Relaxed point defects in BiIn2GaS6 (P21/m)

Each is one defect in a periodic cell, named by the atoms that it adds and removes. Nearby atoms may have rearranged, and its site needn't be the most stable one. Unless it was free, the lattice is the bulk crystal's, which may come from another functional.

One interstitial Sc atom (Bi6Ga6In12S36Sc, charge +3), loosely relaxed in r2SCAN+rVV10:
61
Lattice="11.1858 0 -0.0145 0 11.3996 0 -5.5265 0 10.9693" pbc="T T T"
Sc 10.531 8.555 0.549
S 6.754 0.96 0.841
S 6.754 4.747 0.84
S 6.611 8.552 0.822
Ga 3.191 2.853 0.958
Ga 3.14 6.561 0.972
Ga 3.139 10.542 0.97
S 1.841 8.552 1.251
S 1.869 0.997 1.393
S 1.869 4.71 1.393
S 9.866 6.779 2.287
S 9.871 10.325 2.293
S 9.873 2.846 2.424
In 7.211 6.669 2.413
In 7.212 10.434 2.412
In 7.262 2.854 2.458
S 4.555 2.852 2.869
S 4.483 6.679 2.87
S 4.481 10.425 2.867
In 3.048 0.97 3.874
In 3.05 4.732 3.874
In 3.105 8.551 3.985
S 7.46 0.896 4.291
Bi -1.049 1.028 4.326
Bi -1.046 4.659 4.326
S 7.465 4.805 4.292
S 7.39 8.548 4.287
Bi -1.12 8.545 4.356
S 1.418 6.667 4.645
S 1.418 10.429 4.643
S 1.445 2.851 4.795
S 4.221 0.928 6.213
S 4.221 4.782 6.212
S 4.174 8.552 6.314
S -1.667 2.848 6.46
Bi 6.796 2.855 6.614
S -1.74 6.663 6.623
S -1.742 10.436 6.621
Bi 6.761 6.618 6.664
Bi 6.76 10.479 6.664
In 2.533 6.639 6.946
In 2.536 10.462 6.944
In 2.685 2.852 7.114
S 1.058 8.549 7.979
S 1.211 0.907 8.128
S 1.208 4.792 8.13
In -1.553 0.918 8.517
S -4.135 0.989 8.49
S -4.134 4.714 8.496
In -1.55 4.779 8.515
In -1.673 8.548 8.538
S -4.237 8.547 8.558
S 3.852 2.849 9.576
S 3.785 6.786 9.769
S 3.787 10.311 9.771
Ga 2.262 8.549 9.893
Ga 2.583 0.958 10.035
Ga 2.584 4.744 10.035
S -1.049 2.849 10.066
S -1.089 6.659 10.125
S -1.087 10.436 10.124

One interstitial Sc atom (Bi6Ga6In12S36Sc, charge +1), loosely relaxed in r2SCAN+rVV10:
61
Lattice="11.1858 0 -0.0145 0 11.3996 0 -5.5265 0 10.9693" pbc="T T T"
S 6.792 0.935 0.844
S 6.784 4.798 0.866
S 6.994 8.523 0.888
Ga 3.123 2.93 1.032
Ga 2.969 10.661 1.017
Sc 4.452 8.142 1.08
S 1.809 1.072 1.506
S 2.01 8.65 1.535
S 1.833 4.664 1.588
S 9.86 2.833 2.391
S 9.956 6.656 2.422
S 9.924 10.452 2.408
In 7.275 2.851 2.45
In 7.352 10.513 2.519
In 7.396 6.581 2.586
S 4.625 10.393 2.79
S 4.593 2.835 2.884
S 4.756 6.71 3.062
In 3.076 4.786 3.821
In 3.072 1.015 3.938
In 3.1 8.578 4.016
Bi -0.973 4.711 4.235
Bi -1.032 0.965 4.263
Bi -0.999 8.563 4.273
S 7.466 0.965 4.357
S 7.518 4.703 4.39
S 7.51 8.572 4.358
S 1.511 6.683 4.749
S 1.469 2.867 4.807
S 1.515 10.495 4.759
S 4.247 0.954 6.231
S 4.23 4.76 6.186
S 4.244 8.587 6.297
S -1.71 2.822 6.612
S -1.711 6.62 6.618
Bi 6.789 2.803 6.701
Bi 6.777 6.634 6.661
S -1.696 10.45 6.66
Bi 6.798 10.474 6.693
In 2.644 2.871 7.08
In 2.645 6.638 7.054
In 2.632 10.484 7.09
S 1.122 0.953 8.11
S 1.115 4.778 8.106
S 1.094 8.551 8.086
In -1.535 0.951 8.507
S -4.147 4.733 8.534
In -1.52 4.698 8.462
S -4.199 8.548 8.535
In -1.592 8.512 8.454
S -4.128 0.928 8.594
S 3.777 2.861 9.537
S 3.79 6.639 9.511
S 3.801 10.458 9.537
Ga 2.553 8.552 9.877
Ga 2.527 0.953 9.974
Ga 2.511 4.754 9.982
S -1.111 2.841 10.158
S -1.48 6.633 10.184
S -1.163 10.383 10.226
Ga -4.148 6.579 10.768

One interstitial Sc atom (Bi6Ga6In12S36Sc, charge +2, atomic moments summing to 0.7 μB), loosely relaxed in r2SCAN+rVV10:
61
Lattice="11.1858 0 -0.0145 0 11.3996 0 -5.5265 0 10.9693" pbc="T T T"
S 6.779 0.931 0.862
S 6.787 4.802 0.866
S 7.03 8.529 0.901
Ga 2.888 10.639 0.936
Ga 3.09 2.911 0.968
Sc 4.512 8.225 1.107
S 1.981 8.548 1.407
S 1.751 1.068 1.461
S 1.774 4.7 1.469
S 9.83 2.838 2.406
S 9.931 6.648 2.44
S 9.909 10.466 2.422
In 7.241 2.861 2.458
In 7.342 10.517 2.539
In 7.375 6.575 2.605
S 4.542 10.378 2.739
S 4.52 2.854 2.842
S 4.726 6.71 3.033
In 3.069 4.798 3.826
In 3.014 1.026 3.912
In 3.102 8.565 4.031
Bi -1.079 0.973 4.271
Bi -1.034 4.711 4.261
Bi -1.035 8.566 4.276
S 7.408 0.973 4.394
S 7.465 4.699 4.409
S 7.471 8.578 4.373
S 1.516 6.677 4.736
S 1.505 10.481 4.732
S 1.446 2.9 4.769
S 4.237 0.965 6.192
S 4.242 4.761 6.187
S 4.254 8.59 6.303
S -1.753 2.819 6.619
S -1.718 6.623 6.63
Bi 6.771 6.633 6.72
S -1.725 10.455 6.665
Bi 6.758 2.805 6.78
Bi 6.775 10.464 6.751
In 2.646 2.879 7.064
In 2.665 6.637 7.058
In 2.632 10.491 7.08
S 1.127 0.962 8.097
S 1.135 4.784 8.105
S 1.112 8.548 8.087
In -1.474 4.675 8.42
In -1.553 8.526 8.43
In -1.517 0.949 8.5
S -4.119 0.924 8.634
S -4.151 8.511 8.606
S -4.102 4.802 8.655
S 3.782 2.857 9.531
S 3.817 6.641 9.521
S 3.802 10.471 9.527
Ga 2.579 8.554 9.88
Ga 2.524 0.96 9.981
Ga 2.535 4.758 9.991
S -1.086 2.839 10.149
S -1.349 6.622 10.204
S -1.15 10.372 10.224
Ga -3.66 6.477 10.819
